Relaxed structures: Fm-3m Al(100) on P213 CoSi(100)

5 cells of Al(100) on 2 of CoSi(100), with [031] along [011]; the film is strained by −1.6% and −1.6% in the plane and +1.9% along its normal. The learned potential PET-MAD placed the film on the substrate, for up to three pairs of terminations. DFT then relaxed up to 6 Å on each side of the interface, with the rest of the substrate held and the rest of the film rigid, and the same atoms of each slab alone.

The strained slab of Fm-3m Al(100) alone (Al30), relaxed in r2SCAN+rVV10:
30
Lattice="4.3759 4.3759 0 -4.3759 4.3759 0 0 0 24" pbc="T T F"
Al 0.799 0.909 7.029
Al -0.076 3.535 7.029
Al 2.55 4.41 7.029
Al -0.951 6.16 7.029
Al 1.675 7.035 7.029
Al -0.951 1.785 9.037
Al 1.675 2.66 9.037
Al -1.826 4.41 9.037
Al 0.8 5.285 9.037
Al -0.076 7.911 9.037
Al 0.8 0.909 11.028
Al -0.076 3.535 11.028
Al 2.55 4.41 11.028
Al -0.951 6.16 11.028
Al 1.675 7.036 11.028
Al -0.951 1.785 13.018
Al 1.675 2.66 13.018
Al -1.826 4.41 13.018
Al 0.8 5.285 13.018
Al -0.075 7.911 13.018
Al 0.8 0.908 15.06
Al -0.075 3.534 15.06
Al 2.55 4.409 15.06
Al -0.95 6.159 15.06
Al 1.675 7.034 15.06
Al -0.952 1.784 17.114
Al 1.673 2.659 17.114
Al -1.827 4.41 17.114
Al 0.798 5.285 17.114
Al -0.077 7.91 17.114
